Relaxed point defects in Ag2HgSiSe3S (Cm)

Each is one defect in a periodic cell, named by the atoms that it adds and removes. Nearby atoms may have rearranged, and its site needn't be the most stable one. Unless it was free, the lattice is the bulk crystal's, which may come from another functional.

One interstitial H atom (Ag12HHg6S6Se18Si6, charge +1), loosely relaxed in r2SCAN+rVV10:
49
Lattice="-8.1724 4.0459 5.7908 -4.1772 8.0918 -5.8388 -4.1772 -8.0918 -5.8388" pbc="T T T"
S -8.823 -0.071 -10.194
H -7.846 -0.227 -9.24
Se -6.529 -2.173 -7.606
Se -6.562 2.212 -7.558
Se -10.5 1.8 -7.503
Ag -4.493 1.639 -6.067
Ag -4.509 -1.646 -6.04
Ag -4.433 6.005 -5.853
Ag -4.319 -6.146 -5.797
Ag -8.587 -2.296 -5.84
Ag -12.606 1.784 -5.85
Ag -8.611 2.132 -5.753
Ag -8.481 5.837 -5.833
Se -3.767 -3.914 -4.592
Se -7.817 -0.082 -4.557
Se -3.676 3.868 -4.585
Se -11.747 4.032 -4.604
Se -8.063 8.111 -4.517
S -8.424 -4.091 -4.175
S -4.28 0.01 -4.188
S -8.267 4.006 -4.194
S -12.462 0.048 -4.124
Hg -5.901 -4.018 -3.055
Si -14.292 0.005 -3.102
Si -6.06 -0.027 -3.052
Si -10.036 4.014 -3.062
Si -10.206 -4.07 -3.046
Hg -5.771 3.946 -3.034
Si -6.368 8.059 -3
Hg -9.871 -0.029 -2.926
Hg -10.161 8.096 -2.878
Hg -13.522 4.117 -2.749
Se -2.224 -2.257 -1.664
Se -6.352 6.221 -1.674
Se -10.408 -2.279 -1.636
Se -6.272 -1.812 -1.632
Se -6.339 1.754 -1.645
Se -10.369 2.234 -1.642
Se -2.148 2.284 -1.601
Se -10.335 5.772 -1.601
Se -10.425 10.373 -1.571
Ag -8.417 -1.839 -0.058
Ag -4.331 2.27 -0.105
Ag -8.437 1.778 0.029
Ag -8.395 6.335 0.057
Se -7.775 4.03 1.287
S -8.384 -0.072 1.654
Si -10.198 0 2.721
Hg -9.922 4.081 2.808

One interstitial H atom (Ag12HHg6S6Se18Si6, charge -1), loosely relaxed in r2SCAN+rVV10:
49
Lattice="-8.1724 4.0459 5.7908 -4.1772 8.0918 -5.8388 -4.1772 -8.0918 -5.8388" pbc="T T T"
S -8.417 -0.086 -10
Si -10.204 -0.022 -8.877
Se -6.37 -2.284 -7.417
Se -10.32 1.756 -7.449
Se -6.332 2.242 -7.403
Ag -12.525 1.835 -5.994
Ag -4.427 6.301 -5.973
Ag -4.308 -6.47 -5.939
Ag -8.32 5.743 -5.892
Ag -8.519 -2.416 -5.823
Ag -4.398 -1.994 -5.741
Ag -4.385 1.855 -5.718
Ag -8.401 2.19 -5.711
Se -7.768 8.056 -4.564
Se -3.63 -4.212 -4.527
Se -8.099 -0.121 -4.454
Se -11.984 4.004 -4.494
Se -3.817 4.094 -4.459
S -12.62 0.045 -4.255
S -4.63 -0.08 -4.21
S -8.031 -4.198 -4.125
S -8.437 4.049 -4.101
Si -9.906 -4.098 -3.131
Si -14.37 0.024 -3.077
Si -6.315 -0.063 -3.005
Hg -10.246 -0.032 -2.952
Si -10.228 4.018 -3.003
Hg -9.846 8.035 -2.958
Hg -5.686 -4.001 -2.934
Hg -14.102 4.053 -2.928
Hg -5.898 3.987 -2.774
Se -2.189 -2.169 -1.763
Se -10.295 -2.357 -1.668
Se -2.125 2.196 -1.698
Se -10.366 10.314 -1.715
Se -6.453 1.71 -1.553
Se -10.443 2.231 -1.586
Se -10.437 5.824 -1.595
Se -6.328 6.323 -1.593
Se -6.278 -1.818 -1.53
Ag -4.318 2.196 -0.113
Ag -8.421 -1.808 0.04
Ag -8.505 6.134 0.123
Ag -8.597 1.985 0.261
Se -7.103 4.071 0.965
H -9.97 3.312 1.055
S -8.3 -0.008 1.704
Hg -10.077 4.455 2.286
Si -10.092 0.002 2.823

One interstitial Li atom (Ag12Hg6LiS6Se18Si6, charge +1), loosely relaxed in r2SCAN+rVV10:
49
Lattice="-8.1724 4.0459 5.7908 -4.1772 8.0918 -5.8388 -4.1772 -8.0918 -5.8388" pbc="T T T"
S -8.398 -0.045 -9.962
Si -10.194 -0.004 -8.877
Se -6.4 -2.237 -7.471
Se -10.475 1.772 -7.455
Se -6.497 2.22 -7.484
Ag -8.564 -2.198 -5.882
Ag -4.422 -1.799 -5.876
Ag -4.539 1.885 -5.86
Ag -4.382 6.291 -5.852
Ag -4.395 -6.351 -5.797
Ag -12.54 1.791 -5.752
Ag -8.577 2.292 -5.774
Ag -8.497 5.951 -5.74
Se -3.806 -4.044 -4.578
Se -7.839 0.011 -4.552
Se -3.693 4.046 -4.55
Se -11.924 4.1 -4.588
Se -7.741 8.21 -4.581
S -8.405 -3.98 -4.169
S -12.491 -0.057 -4.154
S -4.322 0.043 -4.235
S -8.377 4.101 -4.129
Si -14.298 0.024 -3.079
Si -6.079 0.007 -3.058
Si -10.183 4.072 -3.061
Hg -5.889 -4.074 -2.963
Si -10.174 -3.992 -3.04
Hg -9.923 0.026 -2.962
Hg -13.995 4.041 -2.999
Hg -5.768 4.051 -2.957
Hg -9.642 7.975 -2.853
Se -2.199 -2.253 -1.659
Se -10.438 2.283 -1.653
Se -6.36 6.291 -1.654
Se -10.438 -2.226 -1.626
Se -6.216 -1.779 -1.633
Se -6.328 1.795 -1.647
Se -2.188 2.325 -1.558
Se -10.506 5.864 -1.643
Se -10.311 10.355 -1.629
Ag -8.377 -1.75 -0.131
Ag -8.467 1.723 -0.057
Ag -4.389 2.374 -0.055
Ag -8.524 6.279 -0.039
Se -7.818 4.009 1.34
S -8.42 -0.065 1.693
Si -10.261 -0.057 2.728
Li -8.142 1.933 2.84
Hg -10.117 4.176 2.811

One interstitial Li atom (Ag12Hg6LiS6Se18Si6, charge -1), loosely relaxed in r2SCAN+rVV10:
49
Lattice="-8.1724 4.0459 5.7908 -4.1772 8.0918 -5.8388 -4.1772 -8.0918 -5.8388" pbc="T T T"
S -8.446 0.028 -9.974
Si -10.254 0.047 -8.897
Se -6.364 -2.319 -7.365
Se -10.405 1.779 -7.422
Se -6.283 2.265 -7.343
Ag -4.491 -6.441 -5.987
Ag -8.577 -2.501 -5.918
Ag -12.599 1.867 -5.934
Ag -4.426 6.367 -5.885
Ag -4.197 1.862 -5.758
Ag -8.416 2.092 -5.77
Ag -8.148 5.848 -5.776
Ag -4.33 -1.981 -5.715
Se -7.832 8.214 -4.589
Se -3.669 -4.217 -4.498
Se -8.286 -0.194 -4.477
Se -12.045 4.038 -4.478
Se -3.903 4.124 -4.446
S -12.735 0.024 -4.255
S -4.773 -0.037 -4.24
S -8.49 3.995 -4.194
S -7.992 -4.056 -3.974
Si -9.91 -4.053 -3.083
Si -6.505 -0.064 -3.068
Si -10.258 4.035 -3.039
Si -14.298 8.062 -3.026
Hg -9.931 8.106 -2.986
Hg -10.431 -0.016 -2.947
Hg -5.666 -3.962 -2.831
Hg -14.123 4.02 -2.819
Hg -6.04 4.024 -2.845
Li -3.706 -0.079 -2.094
Se -2.116 -2.164 -1.776
Se -2.249 2.138 -1.757
Se -6.387 6.378 -1.653
Se -10.405 10.357 -1.702
Se -10.399 -2.337 -1.634
Se -6.446 1.705 -1.615
Se -10.425 2.263 -1.591
Se -10.328 5.857 -1.648
Se -6.19 -1.726 -1.479
Ag -8.426 -1.825 -0.054
Ag -4.28 2.475 -0.102
Ag -8.501 1.875 0.181
Ag -8.428 6.087 0.194
Se -6.941 4.004 0.876
Hg -9.974 4.008 1.534
S -8.333 -0.057 1.688
Si -10.299 8.065 2.801

One interstitial Li atom (Ag12Hg6LiS6Se18Si6, atomic moments summing to 0.7 μB), relaxed in r2SCAN+rVV10:
49
Lattice="-8.1724 4.0459 5.7908 -4.1772 8.0918 -5.8388 -4.1772 -8.0918 -5.8388" pbc="T T T"
S -8.421 -0.039 -9.923
Si -10.219 0.05 -8.841
Se -6.36 -2.202 -7.419
Se -10.414 1.849 -7.441
Se -6.45 2.267 -7.393
Ag -4.488 -6.585 -5.984
Ag -8.596 -2.352 -5.972
Ag -4.491 6.407 -5.942
Ag -4.439 2.04 -5.798
Ag -12.464 1.879 -5.735
Ag -8.534 2.163 -5.671
Ag -8.303 5.996 -5.731
Ag -4.471 -2.022 -5.649
Se -3.708 -4.254 -4.588
Se -7.745 8.29 -4.567
Se -7.995 -0.115 -4.48
Se -11.946 4.18 -4.533
Se -3.802 4.193 -4.465
S -4.497 0.044 -4.32
S -12.612 -0.036 -4.201
S -8.181 -3.975 -4.114
S -8.403 4.096 -4.144
Si -10.003 -4.016 -3.061
Si -6.173 0.007 -3.068
Hg -5.757 -3.983 -2.97
Si -14.371 0.05 -3.024
Hg -10.132 0.097 -2.977
Si -10.192 4.106 -3.033
Hg -14 4.098 -2.893
Hg -5.891 4.155 -2.858
Hg -9.665 8.026 -2.833
Se -2.212 -2.167 -1.825
Se -10.446 -2.262 -1.675
Se -6.384 1.794 -1.661
Se -6.137 -1.752 -1.582
Se -10.537 2.348 -1.599
Se -2.268 2.291 -1.637
Se -10.406 5.875 -1.563
Se -6.467 6.397 -1.562
Se -10.277 10.379 -1.599
Ag -8.376 -1.692 -0.212
Ag -8.572 1.399 -0.213
Ag -4.412 2.478 -0.097
Ag -8.601 5.94 0.328
Se -7.36 3.792 1.118
S -8.35 -0.099 1.742
Hg -10.055 4.294 2.281
Si -10.213 -0.057 2.771
Li -8.133 2.028 2.753

One interstitial B atom (Ag12BHg6S6Se18Si6, charge +3), loosely relaxed in r2SCAN+rVV10:
49
Lattice="-8.1724 4.0459 5.7908 -4.1772 8.0918 -5.8388 -4.1772 -8.0918 -5.8388" pbc="T T T"
S -8.451 0.185 -9.807
Si -10.292 -0.01 -8.824
Se -6.369 -2.18 -7.46
Se -6.576 2.346 -7.471
Se -10.739 1.77 -7.439
Ag -4.312 -6.508 -5.974
Ag -8.595 -2.254 -5.953
Ag -4.608 2.166 -5.905
Ag -4.407 -1.873 -5.807
Ag -8.755 2.145 -5.825
Ag -8.299 5.957 -5.763
Ag -12.468 1.815 -5.428
Se -7.714 8.264 -4.675
Se -3.78 -4.075 -4.579
Se -7.838 -0.055 -4.603
Se -12.031 4.257 -4.648
Se -3.679 4.138 -4.495
S -4.374 0.153 -4.423
S -8.428 -3.934 -4.166
S -8.432 4.006 -4.24
S -12.497 -0.24 -4.103
Si -10.247 3.958 -3.181
Hg -9.542 7.383 -3.188
Si -6.074 0.016 -3.139
Hg -5.902 -4.223 -3.032
Si -10.148 -4.042 -2.988
Hg -9.857 -0.204 -2.952
Si -14.291 0.036 -3.016
Hg -14.017 4.124 -2.953
Hg -5.836 4.068 -3.022
Hg -2.406 0.368 -2.889
Se -10.627 2.138 -1.862
Se -10.487 10.085 -1.94
Se -1.664 -2.076 -1.773
Se -5.915 -1.81 -1.78
Se -6.368 1.788 -1.717
Se -10.575 5.684 -1.658
Se -6.446 6.246 -1.644
Se -10.203 -2.354 -1.447
Se -2.205 2.417 -1.4
Ag -8.616 1.511 -0.414
Ag -7.926 -1.487 -0.191
Ag -4.551 2.46 -0.059
Ag -8.623 6.274 -0.085
Ag -11.89 10.578 0.227
Se -7.95 3.704 1.643
S -8.363 0.294 1.785
Si -10.305 0.057 2.762
B -8.124 1.977 2.797

One interstitial B atom (Ag12BHg6S6Se18Si6, charge +1), loosely relaxed in r2SCAN+rVV10:
49
Lattice="-8.1724 4.0459 5.7908 -4.1772 8.0918 -5.8388 -4.1772 -8.0918 -5.8388" pbc="T T T"
S -8.554 0.013 -9.945
Si -10.367 0.11 -8.906
Se -6.319 -2.219 -7.76
Se -6.568 2.29 -7.532
Se -10.431 1.837 -7.392
Ag -8.457 -2.726 -6.456
Ag -12.599 1.838 -5.868
Ag -8.432 6.181 -5.692
Ag -4.514 -6.073 -5.475
Ag -8.531 1.899 -5.534
Ag -4.603 6.081 -5.428
Se -3.653 -3.781 -4.574
Se -8.032 -0.465 -4.644
Se -11.834 4.069 -4.645
Se -3.783 3.77 -4.531
S -4.586 -0.028 -4.427
S -12.501 -0.099 -4.345
S -8.347 4.07 -4.338
S -8.437 -4.09 -3.568
Si -6.305 -0.122 -3.153
Si -10.09 4.039 -3.14
Hg -13.919 4.253 -3.114
Hg -10.112 -0.155 -3.046
Hg -5.944 4.097 -2.989
Hg -9.924 8.218 -2.913
Hg -5.539 -4.079 -2.798
Hg -2.704 -0.078 -2.784
Si -10.269 -4.069 -2.512
Se -6.332 1.689 -1.782
Se -10.244 2.216 -1.755
Se -1.891 2.159 -1.75
Se -10.332 5.819 -1.712
Se -6.466 6.399 -1.699
Se -6.225 -1.807 -1.614
Se -2.134 -2.249 -1.547
Se -10.54 -2.173 -1.321
Se -10.631 10.25 -1.297
Ag -4.13 2.627 -0.572
Ag -12.492 2.322 -0.439
Ag -12.61 5.776 -0.42
Ag -8.35 -1.692 -0.022
Ag -8.351 1.777 -0.025
Ag -8.488 5.955 0.085
B -5.26 3.977 0.757
Se -3.766 0.389 1.252
Se -7.222 3.952 1.279
S -8.288 0.049 1.728
Si -10.109 8.026 2.609
Si -10.121 0.056 2.751

One interstitial B atom (Ag12BHg6S6Se18Si6, charge +2, atomic moments summing to 0.6 μB), loosely relaxed in r2SCAN+rVV10:
49
Lattice="-8.1724 4.0459 5.7908 -4.1772 8.0918 -5.8388 -4.1772 -8.0918 -5.8388" pbc="T T T"
S -8.343 0.196 -9.74
Si -10.245 -0.021 -8.892
Se -6.36 -2.152 -7.457
Se -10.809 1.765 -7.542
Se -6.58 2.412 -7.356
Ag -4.421 -6.638 -6
Ag -8.606 -2.268 -5.976
Ag -4.482 2.04 -5.948
Ag -4.389 -1.921 -5.777
Ag -8.896 2.087 -5.847
Ag -8.408 5.935 -5.674
Ag -12.255 1.792 -5.334
Se -3.777 -4.148 -4.591
Se -7.804 -0.06 -4.635
Se -12.054 4.259 -4.621
Se -3.694 4.121 -4.523
S -4.313 0.111 -4.38
S -8.456 3.941 -4.256
S -8.477 -3.939 -4.172
S -12.483 -0.261 -4.061
Hg -9.594 7.694 -3.295
Si -6.054 0.004 -3.165
Si -10.251 4.004 -3.163
Hg -5.885 -4.191 -3.023
Si -10.211 -4.049 -3.015
Si -14.3 0.079 -3.044
Hg -5.834 4.062 -3.018
Hg -9.744 -0.123 -2.826
Hg -2.375 0.355 -2.773
Hg -13.954 4.221 -2.811
Se -10.508 10.086 -1.932
Se -1.652 -2.084 -1.751
Se -5.953 -1.815 -1.763
Se -10.612 2.202 -1.819
Se -6.327 1.771 -1.726
Se -10.533 5.751 -1.73
Se -6.444 6.264 -1.683
Se -10.325 -2.366 -1.489
Se -2.255 2.502 -1.388
Ag -8.579 1.465 -0.429
Ag -8.063 -1.547 -0.286
Ag -8.649 6.455 -0.178
Ag -4.569 2.334 0.053
Ag -11.925 10.595 0.239
Se -3.315 0.103 0.977
Se -8.004 3.667 1.608
S -8.393 0.265 1.788
Si -10.322 0.048 2.771
B -8.143 1.949 2.789

One interstitial F atom (Ag12FHg6S6Se18Si6, charge -1), loosely relaxed in r2SCAN+rVV10:
49
Lattice="-8.1724 4.0459 5.7908 -4.1772 8.0918 -5.8388 -4.1772 -8.0918 -5.8388" pbc="T T T"
S -8.448 -0.097 -10.036
Si -10.215 -0.03 -8.897
Se -6.403 -2.234 -7.46
Se -10.374 1.773 -7.483
Se -6.467 2.249 -7.45
Ag -4.452 6.242 -5.969
Ag -4.38 -1.768 -5.872
Ag -8.552 -2.086 -5.79
Ag -8.527 2.44 -5.761
Ag -8.712 5.918 -5.824
Ag -4.578 1.826 -5.737
Ag -12.331 2.001 -5.721
Se -11.965 4.294 -4.569
Se -7.876 0.122 -4.53
Se -3.751 4.049 -4.493
Se -3.933 -4.011 -4.444
Se -7.852 8.107 -4.449
S -8.411 -4.061 -4.329
S -12.552 0.063 -4.219
S -4.348 -0.014 -4.106
S -8.422 4.188 -4.063
Si -14.316 0.014 -3.075
Hg -6.121 -3.956 -2.95
Hg -10.005 -0.243 -2.966
Si -6.151 0.006 -3.011
Hg -14.087 4.04 -3.035
Si -10.251 4.045 -3.04
Hg -5.792 3.961 -2.836
Hg -9.695 8.04 -2.53
Se -10.48 -2.535 -1.921
Se -10.499 2.163 -1.778
Se -2.349 -2.253 -1.573
Se -6.531 -1.726 -1.559
Se -6.349 1.754 -1.554
Se -1.947 2.29 -1.576
Se -6.314 6.282 -1.623
Se -10.571 5.75 -1.544
Se -10.292 10.344 -1.424
Ag -4.105 2.195 -0.224
Ag -9.019 -1.536 -0.104
Ag -8.522 6.408 -0.105
Ag -12.172 -2.231 0.018
Ag -8.651 1.832 0.008
Se -8.007 4.127 1.195
F -6.172 1.97 1.563
S -8.5 0.008 1.711
Si -6.087 3.429 2.394
Si -10.288 0.01 2.779
Hg -9.978 4.021 2.892

One interstitial F atom (Ag12FHg6S6Se18Si6, charge +1), loosely relaxed in r2SCAN+rVV10:
49
Lattice="-8.1724 4.0459 5.7908 -4.1772 8.0918 -5.8388 -4.1772 -8.0918 -5.8388" pbc="T T T"
S -8.476 0.04 -10.166
Si -10.179 0.005 -8.911
Se -6.269 -2.242 -7.46
Se -10.384 1.768 -7.456
Se -6.508 2.226 -7.457
Ag -4.28 -1.668 -5.85
Ag -8.37 -2.157 -5.817
Ag -4.592 1.816 -5.788
Ag -12.394 2.018 -5.757
Ag -8.696 5.982 -5.833
Ag -4.404 6.142 -5.834
Ag -8.539 2.434 -5.74
Se -12.03 4.281 -4.566
Se -7.902 0.097 -4.541
Se -4.012 -3.92 -4.368
Se -3.723 3.979 -4.425
Se -7.853 8.114 -4.409
S -8.461 -4.121 -4.341
S -12.54 0.03 -4.299
S -4.372 0.04 -4.056
S -8.453 4.223 -4.089
Hg -10.112 -0.18 -3.063
Si -14.255 -0.002 -3.067
Hg -14.257 4.031 -3.139
Si -10.28 4.083 -3.063
Si -2.182 -4.035 -2.975
Si -6.203 0.031 -2.995
Hg -6.24 -3.989 -2.875
Hg -5.847 4.008 -2.841
Hg -9.771 7.992 -2.548
Se -10.341 -2.519 -1.974
Se -10.479 2.192 -1.799
Se -6.372 1.789 -1.551
Se -6.18 6.329 -1.612
Se -2.298 -2.287 -1.481
Se -6.552 -1.716 -1.526
Se -1.849 2.296 -1.522
Se -10.517 5.733 -1.492
Se -10.335 10.332 -1.464
Ag -4.076 2.099 -0.263
Ag -11.943 -1.94 -0.099
Ag -8.989 -1.559 -0.08
Ag -8.366 6.292 -0.131
Ag -8.718 1.821 0.038
Se -8.063 4.079 1.297
F -6.194 1.867 1.474
S -8.561 0.014 1.721
Si -6.128 3.287 2.324
Hg -10.084 4.003 3.007

One interstitial F atom (Ag12FHg6S6Se18Si6, atomic moments summing to 0.8 μB), loosely relaxed in r2SCAN+rVV10:
49
Lattice="-8.1724 4.0459 5.7908 -4.1772 8.0918 -5.8388 -4.1772 -8.0918 -5.8388" pbc="T T T"
S -8.447 0.015 -10.115
Si -10.178 0.003 -8.907
Se -6.318 -2.233 -7.475
Se -10.39 1.767 -7.451
Se -6.49 2.238 -7.449
Ag -8.421 -2.159 -5.818
Ag -4.331 -1.715 -5.848
Ag -4.587 1.809 -5.763
Ag -8.716 5.96 -5.835
Ag -4.451 6.19 -5.85
Ag -12.416 2.002 -5.743
Ag -8.534 2.42 -5.739
Se -11.986 4.284 -4.575
Se -7.889 0.093 -4.54
Se -3.742 4.004 -4.46
Se -3.983 -3.947 -4.384
Se -7.837 8.115 -4.429
S -8.436 -4.115 -4.328
S -12.549 0.032 -4.27
S -4.357 0.015 -4.07
S -8.433 4.212 -4.088
Si -14.287 0.004 -3.077
Hg -14.164 4.052 -3.106
Si -10.254 4.072 -3.052
Si -2.15 -4.031 -2.977
Hg -10.062 -0.202 -3.029
Si -6.18 0.026 -3.004
Hg -6.187 -3.976 -2.885
Hg -5.833 3.987 -2.847
Hg -9.687 8.01 -2.526
Se -10.374 -2.526 -1.957
Se -10.502 2.178 -1.799
Se -6.377 1.779 -1.557
Se -6.211 6.314 -1.623
Se -2.326 -2.268 -1.507
Se -6.554 -1.705 -1.539
Se -1.9 2.296 -1.542
Se -10.544 5.744 -1.515
Se -10.352 10.324 -1.451
Ag -4.106 2.147 -0.256
Ag -12.027 -2.035 -0.072
Ag -9.021 -1.539 -0.069
Ag -8.418 6.338 -0.14
Ag -8.709 1.81 0.013
Se -8.044 4.093 1.251
F -6.191 1.894 1.504
S -8.535 0.017 1.728
Si -6.113 3.333 2.35
Hg -10.031 4.006 2.961

One interstitial Cu atom (Ag12CuHg6S6Se18Si6, charge +1), loosely relaxed in r2SCAN+rVV10:
49
Lattice="-8.1724 4.0459 5.7908 -4.1772 8.0918 -5.8388 -4.1772 -8.0918 -5.8388" pbc="T T T"
S -8.428 -0.151 -9.909
Si -10.234 -0.027 -8.839
Se -10.418 1.777 -7.45
Se -6.411 -2.216 -7.39
Se -6.325 2.217 -7.362
Ag -12.62 1.788 -6
Ag -4.491 6.315 -5.924
Ag -8.562 -2.338 -5.796
Ag -8.47 2.277 -5.799
Ag -8.757 6.018 -5.781
Ag -4.153 -6.467 -5.736
Ag -4.393 1.816 -5.588
Se -3.72 -4.136 -4.504
Se -8.052 -0.03 -4.538
Se -11.953 3.966 -4.531
Se -3.773 4.093 -4.463
Se -7.793 8.141 -4.53
S -8.322 -4.202 -4.215
S -4.542 -0.216 -4.169
S -12.568 0.094 -4.194
S -8.438 4.139 -4.188
Si -10.084 -4.087 -3.074
Hg -5.849 -4.057 -2.983
Si -6.335 -0.082 -3.031
Hg -10.163 -0.019 -2.96
Si -14.333 0.085 -3.041
Si -10.204 4.041 -3.031
Hg -5.984 4.081 -2.972
Si -14.327 8.008 -3.029
Cu -3.449 1.113 -2.853
Hg -14.027 4.047 -2.937
Hg -9.842 8.018 -2.917
Se -6.352 1.756 -1.653
Se -10.47 10.31 -1.694
Se -10.32 -2.314 -1.639
Se -2.362 -2.336 -1.568
Se -6.502 -1.866 -1.622
Se -10.264 2.263 -1.59
Se -1.94 2.297 -1.601
Se -10.558 5.822 -1.631
Se -6.351 6.298 -1.568
Ag -4.212 2.198 -0.254
Ag -12.439 2.068 -0.19
Ag -8.587 6.512 -0.141
Ag -8.527 -1.834 0.183
Ag -8.356 1.9 0.161
Se -7.603 4.242 1.196
S -8.339 0.028 1.753
Hg -9.483 3.527 2.743

One interstitial Cu atom (Ag12CuHg6S6Se18Si6, charge -1), loosely relaxed in r2SCAN+rVV10:
49
Lattice="-8.1724 4.0459 5.7908 -4.1772 8.0918 -5.8388 -4.1772 -8.0918 -5.8388" pbc="T T T"
S -8.39 0.179 -10.038
Si -10.191 0.038 -8.943
Se -6.513 -2.264 -7.49
Se -10.322 1.696 -7.364
Se -6.215 2.151 -7.354
Ag -4.519 -6.456 -6.168
Ag -4.431 -1.825 -6.085
Ag -12.607 1.843 -6.021
Ag -4.367 6.455 -5.865
Ag -8.6 -2.534 -5.833
Ag -8.345 5.973 -5.759
Ag -4.135 1.774 -5.734
Ag -8.313 2.073 -5.718
Se -11.94 4.021 -4.559
Se -7.744 8.276 -4.639
Se -3.622 -4.112 -4.456
Se -8.136 -0.227 -4.469
Se -3.878 4.122 -4.539
S -4.692 -0.124 -4.205
S -12.665 0.082 -4.245
S -8.426 4.033 -4.224
S -7.97 -4.169 -3.989
Cu -3.12 -1.697 -3.739
Si -9.886 -4.058 -3.109
Si -10.188 4.034 -3.07
Si -6.395 -0.131 -2.974
Hg -10.282 0.004 -2.987
Hg -14.017 4 -2.958
Si -14.225 8.001 -2.96
Hg -9.797 8.104 -3.02
Hg -5.966 3.827 -2.904
Hg -5.646 -4.089 -2.782
Se -2.332 2.198 -1.812
Se -6.27 6.294 -1.787
Se -10.427 10.347 -1.752
Se -10.37 -2.326 -1.669
Se -10.303 5.864 -1.689
Se -2.139 -2.292 -1.626
Se -6.588 1.649 -1.557
Se -10.334 2.269 -1.603
Se -6.281 -1.849 -1.469
Ag -4.43 2.481 -0.203
Ag -8.489 -1.782 0.017
Ag -8.286 6.296 -0.005
Ag -8.804 2.16 0.578
Se -6.935 4.09 0.854
S -8.3 -0.003 1.694
Hg -9.89 4.518 1.688
Si -10.276 8.093 2.735

One interstitial Cu atom (Ag12CuHg6S6Se18Si6, atomic moments summing to 0.7 μB), loosely relaxed in r2SCAN+rVV10:
49
Lattice="-8.1724 4.0459 5.7908 -4.1772 8.0918 -5.8388 -4.1772 -8.0918 -5.8388" pbc="T T T"
S -8.395 0.17 -9.998
Si -10.201 0.036 -8.915
Se -6.518 -2.274 -7.468
Se -10.374 1.732 -7.382
Se -6.223 2.153 -7.367
Ag -4.538 -6.441 -6.107
Ag -4.394 -1.915 -6.105
Ag -12.626 1.806 -5.979
Ag -4.375 6.49 -5.856
Ag -8.644 -2.533 -5.84
Ag -4.123 1.853 -5.756
Ag -8.352 2.091 -5.761
Ag -8.332 5.956 -5.795
Se -11.938 4.001 -4.557
Se -7.742 8.24 -4.627
Se -3.624 -4.11 -4.477
Se -8.05 -0.202 -4.507
Se -3.865 4.154 -4.54
S -4.605 -0.091 -4.299
S -12.625 0.059 -4.199
S -8.413 4.035 -4.236
S -8.081 -4.165 -4.031
Cu -3.134 -1.675 -3.719
Si -9.954 -4.075 -3.057
Si -10.173 4.031 -3.079
Hg -9.84 8.112 -3.079
Si -6.295 -0.095 -3.021
Hg -10.171 -0.044 -2.989
Si -14.206 7.977 -2.987
Hg -5.964 3.902 -2.92
Hg -14.003 3.993 -2.946
Hg -5.67 -4.097 -2.82
Se -2.334 2.201 -1.799
Se -2.105 -2.303 -1.654
Se -10.337 5.867 -1.717
Se -6.317 6.312 -1.727
Se -10.441 10.318 -1.723
Se -10.385 -2.332 -1.63
Se -6.539 1.68 -1.603
Se -10.321 2.248 -1.63
Se -6.242 -1.839 -1.54
Ag -4.473 2.454 -0.168
Ag -8.424 -1.822 -0.013
Ag -8.428 6.304 -0.003
Ag -8.821 2.155 0.512
Se -7.091 4.109 0.926
S -8.295 -0.009 1.645
Hg -9.735 4.476 2.008
Si -10.262 8.113 2.732

One interstitial C atom (Ag12CHg6S6Se18Si6, charge +2), loosely relaxed in r2SCAN+rVV10:
49
Lattice="-8.1724 4.0459 5.7908 -4.1772 8.0918 -5.8388 -4.1772 -8.0918 -5.8388" pbc="T T T"
S -7.743 -0.476 -10.323
C -9.124 0.238 -10.005
Se -6.511 -2.162 -7.507
Se -10.601 1.923 -7.528
Se -6.462 2.276 -7.403
Ag -4.351 1.655 -5.979
Ag -8.699 -2.143 -5.905
Ag -4.5 -1.882 -5.863
Ag -8.657 2.164 -5.855
Ag -4.24 -6.586 -5.82
Ag -8.509 5.947 -5.799
Ag -12.593 1.964 -5.701
Se -3.797 -4.151 -4.563
Se -7.838 -0.002 -4.549
Se -11.837 4.189 -4.542
Se -3.732 3.842 -4.41
S -8.504 -3.862 -4.159
S -4.315 -0.045 -4.172
S -8.367 4.034 -4.243
S -12.505 0.077 -4.131
Si -10.299 -3.982 -3.065
Hg -5.977 4.036 -3.053
Si -6.442 8.239 -3.09
Hg -5.916 -3.895 -3.038
Si -14.275 0.03 -3.005
Si -6.093 0.032 -3.026
Hg -9.925 0.184 -3.012
Si -10.096 4.084 -3.038
Hg -10.228 8.056 -3.046
Hg -13.599 4.155 -2.648
Se -6.393 6.378 -1.786
Se -10.524 -2.142 -1.705
Se -10.266 10.379 -1.666
Se -2.243 -2.259 -1.623
Se -6.313 -1.753 -1.602
Se -6.324 1.814 -1.619
Se -10.432 2.322 -1.602
Se -10.284 5.855 -1.586
Se -2.113 2.299 -1.46
Ag -12.402 9.8 -0.33
Ag -8.516 -1.738 -0.169
Ag -4.372 2.526 -0.078
Ag -8.445 1.796 -0.017
Ag -8.308 6.339 0.058
Se -3.934 0.18 1.217
Se -7.889 4.039 1.313
S -8.442 -0.044 1.627
Si -10.223 -0.017 2.756
Hg -10.045 4.102 2.837
